Relaxed structures: Cmme Pb2OClF(111) on P-3m1 La2O3(0001)

2 cells of Pb2OClF(111) on 8 of La2O3(0001), with [10-1] along [11-20]; the film is strained by +3.7% and −3.2% in the plane and +0.6% along its normal. The learned potential PET-MAD placed the film on the substrate, for up to three pairs of terminations. DFT then relaxed up to 6 Å on each side of the interface, with the rest of the substrate held and the rest of the film rigid, and the same atoms of each slab alone.

The interface (20 Cl, 20 F, 48 La, 92 O and 40 Pb atoms), relaxed in r2SCAN+rVV10:
220
Lattice="-7.8482 0 0 3.9241 -13.5935 0 0 0 50.4" pbc="T T F"
O -3.925 -11.331 6.761
O -0.001 -11.331 6.761
O -1.963 -7.933 6.761
O 1.961 -7.933 6.761
O -3.925 -4.535 6.761
O -0.001 -4.535 6.761
O -5.888 -1.136 6.761
O -1.963 -1.136 6.761
La -1.965 -12.467 7.389
La 1.959 -12.467 7.389
La -3.927 -9.068 7.389
La -0.003 -9.068 7.389
La -5.889 -5.67 7.389
La -1.965 -5.67 7.389
La -3.927 -2.271 7.389
La -0.003 -2.271 7.389
O -3.921 -13.587 8.924
O 0.003 -13.587 8.924
O -1.959 -10.189 8.924
O 1.965 -10.189 8.924
O -3.921 -6.79 8.924
O 0.003 -6.79 8.924
O -5.883 -3.392 8.924
O -1.959 -3.392 8.924
La -3.927 -11.33 10.418
La -0.003 -11.33 10.418
La -1.965 -7.932 10.418
La 1.959 -7.932 10.418
La -3.927 -4.533 10.418
La -0.003 -4.533 10.418
La -5.889 -1.135 10.418
La -1.965 -1.135 10.418
O -1.96 -12.46 11.091
O 1.964 -12.46 11.091
O -3.922 -9.061 11.091
O 0.002 -9.061 11.091
O -5.884 -5.663 11.091
O -1.96 -5.663 11.091
O -3.922 -2.265 11.091
O 0.002 -2.265 11.091
O -3.924 -11.328 12.857
O 0 -11.328 12.857
O -1.962 -7.93 12.857
O 1.962 -7.93 12.857
O -3.924 -4.531 12.857
O 0 -4.531 12.857
O -5.886 -1.133 12.857
O -1.962 -1.133 12.857
La -1.962 -12.461 13.515
La 1.962 -12.461 13.515
La -3.924 -9.062 13.515
La 0 -9.062 13.515
La -5.886 -5.664 13.515
La -1.962 -5.664 13.515
La -3.924 -2.266 13.515
La 0 -2.266 13.515
O -1.962 -10.195 15.006
O 1.962 -10.195 15.006
O -3.924 -6.797 15.006
O 0 -6.797 15.006
O -5.886 -3.398 15.006
O -1.962 -3.398 15.006
O -3.924 0 15.006
O 0 0 15.006
La -3.924 -11.328 16.497
La 0 -11.328 16.497
La -1.962 -7.93 16.497
La 1.962 -7.93 16.497
La -3.924 -4.531 16.497
La 0 -4.531 16.497
La -5.886 -1.133 16.497
La -1.962 -1.133 16.497
O -1.962 -12.461 17.155
O 1.962 -12.461 17.155
O -3.924 -9.062 17.155
O 0 -9.062 17.155
O -5.886 -5.664 17.155
O -1.962 -5.664 17.155
O -3.924 -2.266 17.155
O 0 -2.266 17.155
O 1.935 -7.963 18.846
O -1.946 -1.132 18.821
O -1.98 -7.885 18.927
O -0.088 -11.345 19.041
O -5.851 -1.097 18.99
O -3.954 -11.329 19.068
O -3.847 -4.572 19.101
O 0.037 -4.517 19.058
La 1.899 -12.53 19.608
La -3.95 -9.006 19.604
La -0.023 -9.025 19.616
La -5.854 -5.762 19.599
La -3.845 -2.243 19.616
La -0.018 -2.188 19.602
La -2.019 -12.482 19.673
La -1.875 -5.696 19.687
O 0.277 -6.904 21.006
O -0.29 -0.057 21.072
O 1.739 -10.229 21.186
O -2.178 -9.789 21.226
O -4.26 -7.035 21.198
O -5.702 -3.268 21.241
O -1.773 -3.077 21.164
O -3.619 -0.299 21.191
O -1.904 -12.475 22.203
O -1.964 -5.731 22.238
La -4.05 -11.32 22.403
La 0.073 -4.418 22.439
La -3.929 -4.524 22.482
La 0.024 -11.243 22.609
La -5.586 -1.143 22.688
La -2.284 -7.989 22.789
La 1.72 -7.786 22.751
La -1.777 -1.08 22.764
O -5.881 -5.49 23.255
O 1.927 -12.326 23.359
O -4.328 -9.165 23.438
O 0.329 -2.237 23.409
O -0.274 -9.07 23.517
O -3.683 -2.425 23.539
Cl -2.685 -11.491 24.934
Cl -1.345 -4.631 24.957
F -5.199 -0.83 25.157
F 1.392 -7.735 25.323
O -2.628 -7.971 25.375
O -1.445 -1.218 25.44
Pb -4.444 -9.27 25.746
Pb -3.319 -2.418 25.829
Pb 0.497 -2.324 25.817
Pb -0.665 -9.095 25.909
Pb 2.761 -12.947 26.751
Pb -2.745 -6.213 26.92
Pb -1.268 -12.755 27.227
Pb 1.051 -5.952 27.183
O -7.099 -0.438 27.341
O -0.806 -7.26 27.39
F -4.833 -7.439 27.507
F -3.145 -0.57 27.482
Cl -2.825 -10.406 28.313
Cl -0.978 -3.737 28.301
Cl 0.913 -10.348 28.61
Cl -5.104 -3.48 28.608
F 2.787 -13.316 29.253
O -1.139 -13.462 29.415
F -2.909 -6.64 29.369
O 1.02 -6.619 29.366
Pb -0.831 -7.954 29.649
Pb -6.972 -1.132 29.593
Pb -4.978 -7.89 29.965
Pb -3.16 -1.071 29.953
Pb -0.95 -11.576 30.787
Pb 1.012 -4.78 30.787
Pb 2.778 -11.496 31.032
Pb -3.108 -4.7 31.032
F -3.007 -12.847 31.341
O 0.922 -12.818 31.335
F -1.045 -6.05 31.341
O -4.964 -6.021 31.335
Cl 1.013 -9.118 32.179
Cl -4.873 -2.321 32.179
Cl -3.089 -9.029 32.423
Cl -1.127 -2.232 32.423
F -1.04 -12.102 33.259
O 2.882 -12.132 33.267
O -3.004 -5.335 33.267
F 0.922 -5.306 33.259
Pb 1.026 -13.454 33.568
Pb -4.86 -6.658 33.568
Pb -3.093 -13.375 33.812
Pb -1.131 -6.578 33.812
Pb -4.879 -10.278 34.664
Pb -2.917 -3.481 34.664
Pb -1.151 -10.198 34.909
Pb 0.811 -3.401 34.909
O -3.007 -11.519 35.212
F 0.912 -11.548 35.218
F -4.974 -4.752 35.218
O -1.045 -4.722 35.212
Cl -2.917 -7.819 36.056
Cl -0.954 -1.023 36.056
Cl 0.83 -7.73 36.3
Cl -5.056 -0.933 36.3
O -1.047 -10.833 37.145
F 2.879 -10.804 37.136
F -3.007 -4.007 37.136
O 0.915 -4.037 37.145
Pb -2.903 -12.156 37.445
Pb -0.941 -5.359 37.445
Pb 0.826 -12.076 37.689
Pb -5.06 -5.279 37.689
Pb -0.956 -8.973 38.525
Pb -6.842 -2.176 38.525
Pb -5.067 -8.922 38.817
Pb -3.105 -2.125 38.817
F -3.023 -10.268 39.125
O 0.911 -10.223 39.108
F -1.061 -3.471 39.125
O -4.975 -3.426 39.108
Cl -0.962 -13.367 39.929
Cl 1 -6.571 39.929
Cl 2.803 -13.276 40.261
Cl -3.083 -6.48 40.261
F -1.048 -9.277 40.956
F -6.934 -2.48 40.956
O -5.006 -9.488 41.083
O -3.044 -2.691 41.083
Pb 0.954 -10.721 41.429
Pb -4.933 -3.925 41.429
Pb -3.125 -10.604 41.747
Pb -1.163 -3.808 41.747
Pb -4.937 -7.646 42.466
Pb -1.259 -7.447 42.471
Pb -2.975 -0.849 42.466
Pb -7.145 -0.651 42.471
F 0.765 -8.839 42.913
O -3.003 -8.688 42.894
F -5.122 -2.042 42.913
O -1.041 -1.891 42.894
Cl 2.922 -11.912 43.608
Cl -2.964 -5.115 43.608

The strained slab of Cmme Pb2OClF(111) alone (20 Cl, 20 F, 20 O and 40 Pb atoms), relaxed in r2SCAN+rVV10:
100
Lattice="-7.8482 0 0 3.9241 -13.5935 0 0 0 32" pbc="T T F"
Cl -3.048 -11.755 6.667
Cl -1.086 -4.959 6.667
F 1.064 -8.001 7.344
F -4.822 -1.204 7.344
O -3.026 -8.159 7.36
O -1.065 -1.362 7.361
Pb -4.766 -9.399 7.781
Pb -1.103 -9.209 7.787
Pb -2.804 -2.602 7.781
Pb -6.99 -2.412 7.787
Pb 2.994 -13.05 8.516
Pb -2.892 -6.254 8.516
Pb -1.089 -12.944 8.831
Pb 0.873 -6.148 8.831
O -1.02 -7.38 9.172
O -6.905 -0.583 9.172
F -4.967 -7.598 9.302
F -3.005 -0.801 9.302
Cl -2.927 -10.375 9.986
Cl -0.965 -3.578 9.986
Cl 0.824 -10.281 10.3
Cl -5.063 -3.485 10.3
O -1.052 -13.441 11.146
F 2.894 -13.383 11.119
F -2.992 -6.586 11.119
O 0.911 -6.644 11.146
Pb -0.955 -7.941 11.444
Pb -6.841 -1.144 11.444
Pb -5.062 -7.885 11.735
Pb -3.1 -1.088 11.735
Pb -0.958 -11.58 12.547
Pb 1.004 -4.783 12.547
Pb 2.77 -11.499 12.791
Pb -3.116 -4.703 12.791
F -3.015 -12.85 13.1
O 0.914 -12.821 13.094
F -1.053 -6.053 13.1
O -4.972 -6.024 13.094
Cl 1.005 -9.121 13.939
Cl -4.881 -2.325 13.939
Cl -3.097 -9.032 14.183
Cl -1.135 -2.235 14.183
F -1.048 -12.105 15.018
O 2.874 -12.135 15.027
O -3.012 -5.338 15.027
F 0.914 -5.309 15.018
Pb 1.018 -13.457 15.328
Pb -4.868 -6.661 15.328
Pb -3.101 -13.378 15.571
Pb -1.139 -6.581 15.571
Pb 2.961 -10.281 16.424
Pb -2.925 -3.484 16.424
Pb -1.159 -10.201 16.669
Pb 0.803 -3.404 16.669
F 0.904 -11.551 16.977
O -3.015 -11.522 16.971
F -4.982 -4.755 16.977
O -1.053 -4.726 16.971
Cl -2.924 -7.822 17.816
Cl -0.962 -1.026 17.816
Cl 0.822 -7.733 18.06
Cl -5.064 -0.936 18.06
O -1.055 -10.836 18.904
F 2.871 -10.807 18.895
F -3.015 -4.01 18.895
O 0.907 -4.04 18.904
Pb -2.911 -12.159 19.205
Pb -0.949 -5.362 19.205
Pb 0.818 -12.079 19.448
Pb -5.068 -5.282 19.448
Pb -0.964 -8.976 20.284
Pb -6.85 -2.18 20.284
Pb -5.074 -8.925 20.576
Pb -3.112 -2.128 20.576
F -3.031 -10.271 20.884
O 0.903 -10.226 20.868
F -1.069 -3.475 20.884
O -4.983 -3.43 20.868
Cl -0.97 -13.37 21.689
Cl 0.992 -6.574 21.689
Cl 2.795 -13.28 22.02
Cl -3.091 -6.483 22.02
F -1.056 -9.28 22.716
F -6.942 -2.483 22.716
O -5.014 -9.491 22.843
O -3.052 -2.694 22.843
Pb 0.946 -10.724 23.188
Pb -4.941 -3.928 23.188
Pb -3.133 -10.607 23.506
Pb -1.171 -3.811 23.506
Pb -4.945 -7.649 24.225
Pb -1.267 -7.45 24.23
Pb -2.983 -0.852 24.225
Pb -7.153 -0.654 24.23
F 0.757 -8.842 24.672
O -3.011 -8.691 24.653
F -5.13 -2.045 24.672
O -1.049 -1.894 24.653
Cl 2.914 -11.915 25.367
Cl -2.972 -5.118 25.367

The interface (20 Cl, 20 F, 48 La, 92 O and 40 Pb atoms), relaxed in r2SCAN+rVV10:
220
Lattice="-7.8482 0 0 3.9241 -13.5935 0 0 0 50.4" pbc="T T F"
O -3.925 -11.331 6.714
O -0.001 -11.331 6.714
O -1.963 -7.933 6.714
O 1.961 -7.933 6.714
O -3.925 -4.535 6.714
O -0.001 -4.535 6.714
O -5.888 -1.136 6.714
O -1.963 -1.136 6.714
La -1.965 -12.467 7.342
La 1.959 -12.467 7.342
La -3.927 -9.068 7.342
La -0.003 -9.068 7.342
La -5.889 -5.67 7.342
La -1.965 -5.67 7.342
La -3.927 -2.271 7.342
La -0.003 -2.271 7.342
O -3.921 -13.587 8.877
O 0.003 -13.587 8.877
O -1.959 -10.189 8.877
O 1.965 -10.189 8.877
O -3.921 -6.79 8.877
O 0.003 -6.79 8.877
O -5.883 -3.392 8.877
O -1.959 -3.392 8.877
La -3.927 -11.33 10.371
La -0.003 -11.33 10.371
La -1.965 -7.932 10.371
La 1.959 -7.932 10.371
La -3.927 -4.533 10.371
La -0.003 -4.533 10.371
La -5.889 -1.135 10.371
La -1.965 -1.135 10.371
O -1.96 -12.46 11.044
O 1.964 -12.46 11.044
O -3.922 -9.061 11.044
O 0.002 -9.061 11.044
O -5.884 -5.663 11.044
O -1.96 -5.663 11.044
O -3.922 -2.265 11.044
O 0.002 -2.265 11.044
O -3.924 -11.328 12.81
O 0 -11.328 12.81
O -1.962 -7.93 12.81
O 1.962 -7.93 12.81
O -3.924 -4.531 12.81
O 0 -4.531 12.81
O -5.886 -1.133 12.81
O -1.962 -1.133 12.81
La -1.962 -12.461 13.469
La 1.962 -12.461 13.469
La -3.924 -9.062 13.469
La 0 -9.062 13.469
La -5.886 -5.664 13.469
La -1.962 -5.664 13.469
La -3.924 -2.266 13.469
La 0 -2.266 13.469
O -1.962 -10.195 14.959
O 1.962 -10.195 14.959
O -3.924 -6.797 14.959
O 0 -6.797 14.959
O -5.886 -3.398 14.959
O -1.962 -3.398 14.959
O -3.924 0 14.959
O 0 0 14.959
La -3.924 -11.328 16.45
La 0 -11.328 16.45
La -1.962 -7.93 16.45
La 1.962 -7.93 16.45
La -3.924 -4.531 16.45
La 0 -4.531 16.45
La -5.886 -1.133 16.45
La -1.962 -1.133 16.45
O -1.962 -12.461 17.108
O 1.962 -12.461 17.108
O -3.924 -9.062 17.108
O 0 -9.062 17.108
O -5.886 -5.664 17.108
O -1.962 -5.664 17.108
O -3.924 -2.266 17.108
O 0 -2.266 17.108
O -1.914 -7.951 18.838
O -5.938 -1.089 18.849
O 0.031 -11.35 18.87
O -3.899 -11.336 18.893
O -3.964 -4.563 18.922
O -0.012 -4.547 18.94
O 2.051 -7.884 18.977
O -2.035 -1.127 18.973
La 0.056 -9.073 19.548
La -0.023 -2.255 19.523
La -1.927 -12.432 19.566
La 1.982 -12.428 19.563
La -3.839 -9.075 19.552
La -1.983 -5.702 19.578
La -5.914 -5.632 19.641
La -4.034 -2.293 19.551
O -6.066 -3.118 20.942
O -0.046 -6.943 21.014
O 3.813 -13.574 21.06
O 2.123 -10.163 21.079
O -1.646 -10.139 21.081
O -3.579 -7.005 21.112
O -4.127 -0.076 21.064
O -2.144 -3.491 21.197
La 2.22 -7.93 22.43
O -5.7 -5.607 22.443
La -6.068 -1.079 22.429
La -2.136 -1.148 22.358
La -1.74 -7.92 22.496
La 0.122 -4.499 22.62
La -4.217 -11.422 22.748
La -0.232 -11.357 22.816
La -3.65 -4.594 22.894
O 1.702 -12.583 23.105
O -0.172 -2.194 23.135
O -2.202 -12.472 23.167
O -3.734 -9.148 23.171
O -1.72 -5.733 23.251
O -4.058 -2.216 23.315
O 0.316 -8.994 23.422
F 0.547 -4.235 25.04
F -0.653 -10.925 25.245
Cl -4.839 -6.959 25.341
O 2.796 -10.58 25.446
Pb -3.169 -9.356 25.495
O -3.273 -3.949 25.49
Pb -4.938 -2.47 25.493
Pb 0.857 -9.198 25.643
Pb -1.197 -2.695 25.581
Cl -3.244 -0.679 26.765
Cl -7.232 -0.565 26.942
Cl -1.287 -7.216 26.976
Pb 2.818 -11.733 27.445
Pb -3.143 -4.985 27.508
O -1.197 -3.714 27.646
O -3.138 -10.475 27.683
F -5.232 -3.613 27.705
F 0.685 -10.527 27.834
Pb -1.361 -11.757 28.276
Pb 0.599 -4.945 28.283
Pb -3.119 -8.721 29.184
Pb -1.196 -1.905 29.188
Pb 0.65 -8.637 29.439
Pb -5.264 -1.809 29.426
F 2.712 -9.961 29.729
O -1.26 -9.915 29.72
F -3.212 -3.181 29.679
O 0.689 -3.154 29.709
Cl -3.1 -13.007 30.489
Cl -1.099 -6.217 30.474
Cl 0.625 -12.945 30.783
Cl -5.261 -6.148 30.783
O 0.709 -9.252 31.627
F -3.213 -9.222 31.618
O -5.177 -2.455 31.627
F -1.251 -2.425 31.618
Pb -1.147 -10.574 31.928
Pb 0.816 -3.778 31.928
Pb 2.583 -10.495 32.171
Pb -3.304 -3.698 32.171
Pb 0.797 -7.398 33.024
Pb -5.09 -0.601 33.024
Pb -3.324 -7.318 33.269
Pb -1.362 -0.521 33.269
F -1.261 -8.668 33.577
O -5.18 -8.639 33.571
F -7.147 -1.871 33.577
O -3.218 -1.842 33.571
Cl 0.797 -11.736 34.416
Cl -5.089 -4.939 34.416
Cl -3.304 -11.646 34.66
Cl -1.342 -4.85 34.66
O -3.22 -7.953 35.504
F 0.707 -7.924 35.495
O -1.258 -1.157 35.504
F -5.18 -1.127 35.495
Pb -5.076 -9.275 35.805
Pb -3.114 -2.479 35.805
Pb -1.346 -9.196 36.048
Pb 0.616 -2.399 36.048
Pb 2.754 -12.896 36.901
Pb -3.133 -6.099 36.901
Pb -1.367 -12.816 37.146
Pb 0.595 -6.019 37.146
O -1.261 -7.34 37.448
O -7.147 -0.544 37.448
F -5.19 -7.369 37.454
F -3.228 -0.573 37.454
Cl -3.132 -10.437 38.293
Cl -1.17 -3.64 38.293
Cl 0.615 -10.348 38.537
Cl -5.271 -3.551 38.537
O -1.271 -13.445 39.399
F 2.671 -13.364 39.414
F -3.215 -6.568 39.414
O 0.692 -6.648 39.399
Pb -1.168 -8.037 39.635
Pb -7.054 -1.241 39.635
Pb -5.269 -7.884 39.903
Pb -3.307 -1.087 39.903
Pb -1.199 -11.648 40.873
Pb 0.763 -4.851 40.873
Pb 2.581 -11.52 41.275
Pb -3.305 -4.723 41.275
F -3.22 -13.045 41.404
O 0.683 -12.842 41.402
F -1.258 -6.248 41.404
O -5.204 -6.045 41.402
Cl 0.78 -9.043 42.129
Cl -5.106 -2.246 42.129
Cl -3.282 -8.869 42.429
Cl -1.32 -2.073 42.429
F -1.417 -12.353 43.246
F 0.545 -5.556 43.246
O 2.714 -12.449 43.331
O -3.173 -5.652 43.331
Pb -5.115 -6.802 43.505
Pb -3.153 -0.005 43.505
Pb -1.403 -6.917 43.599
Pb -7.29 -0.12 43.599

The strained slab of Cmme Pb2OClF(111) alone (20 Cl, 20 F, 20 O and 40 Pb atoms), relaxed in r2SCAN+rVV10:
100
Lattice="-7.8482 0 0 3.9241 -13.5935 0 0 0 32" pbc="T T F"
Pb 0.871 -9.742 6.954
Pb -5.015 -2.944 6.954
Pb -3.281 -9.849 7.051
Pb -1.319 -3.053 7.052
O 2.634 -11.009 7.231
O -3.252 -4.212 7.232
F -1.056 -11.09 7.316
F 0.906 -4.293 7.316
Cl -5.083 -7.803 8.111
Cl -3.12 -1.005 8.11
Cl -1.304 -7.636 8.406
Cl -7.191 -0.838 8.406
O -3.175 -10.6 9.144
O -1.213 -3.804 9.145
F 0.745 -10.388 9.15
F -5.141 -3.591 9.151
Pb 2.775 -11.916 9.283
Pb -3.111 -5.12 9.283
Pb -1.286 -11.782 9.672
Pb 0.676 -4.986 9.672
Pb -3.107 -8.757 10.639
Pb -1.145 -1.96 10.64
Pb 0.646 -8.607 10.903
Pb -5.24 -1.81 10.904
F 2.691 -10.083 11.137
O -1.219 -9.989 11.144
F -3.196 -3.286 11.137
O 0.743 -3.192 11.144
Cl -3.107 -13.085 11.944
Cl -1.145 -6.289 11.945
Cl 0.648 -12.991 12.249
Cl -5.238 -6.194 12.249
F -3.189 -9.268 13.084
O 0.733 -9.298 13.093
O -5.153 -2.501 13.093
F -1.227 -2.471 13.084
Pb -1.123 -10.62 13.394
Pb 0.839 -3.823 13.394
Pb 2.606 -10.54 13.637
Pb -3.28 -3.743 13.637
Pb 0.82 -7.443 14.49
Pb -5.066 -0.646 14.49
Pb -3.3 -7.363 14.735
Pb -1.338 -0.566 14.735
O -5.156 -8.685 15.038
F -1.237 -8.714 15.043
F -7.123 -1.917 15.043
O -3.194 -1.888 15.038
Cl 0.821 -11.782 15.882
Cl -5.065 -4.985 15.882
Cl -3.281 -11.692 16.126
Cl -1.319 -4.895 16.126
O -3.196 -7.999 16.97
F 0.73 -7.969 16.961
F -5.156 -1.172 16.961
O -1.234 -1.202 16.97
Pb -5.052 -9.321 17.271
Pb -3.09 -2.524 17.271
Pb -1.323 -9.241 17.514
Pb 0.639 -2.445 17.514
Pb 2.777 -12.941 18.367
Pb -3.109 -6.144 18.367
Pb -1.343 -12.861 18.612
Pb 0.619 -6.064 18.612
F -5.166 -7.415 18.921
O -1.237 -7.386 18.915
O -7.123 -0.589 18.915
F -3.204 -0.618 18.921
Cl -3.108 -10.483 19.759
Cl -1.146 -3.686 19.759
Cl 0.638 -10.393 20.003
Cl -5.248 -3.596 20.003
O -1.247 -13.49 20.865
F 2.694 -13.41 20.881
O 0.715 -6.693 20.865
F -3.192 -6.613 20.881
Pb -1.144 -8.083 21.101
Pb -7.03 -1.286 21.101
Pb -5.245 -7.93 21.369
Pb -3.283 -1.133 21.369
Pb -1.176 -11.693 22.339
Pb 0.786 -4.897 22.339
Pb 2.605 -11.566 22.741
Pb -3.282 -4.769 22.741
F -3.197 -13.091 22.87
O 0.706 -12.887 22.869
F -1.235 -6.294 22.87
O -5.18 -6.09 22.869
Cl 0.804 -9.088 23.595
Cl -5.082 -2.292 23.595
Cl -3.259 -8.915 23.895
Cl -1.297 -2.118 23.895
F -1.393 -12.398 24.712
F 0.569 -5.602 24.712
O 2.737 -12.494 24.798
O -3.149 -5.697 24.798
Pb -5.091 -6.847 24.971
Pb -3.129 -0.051 24.971
Pb -1.38 -6.963 25.065
Pb -7.266 -0.166 25.065
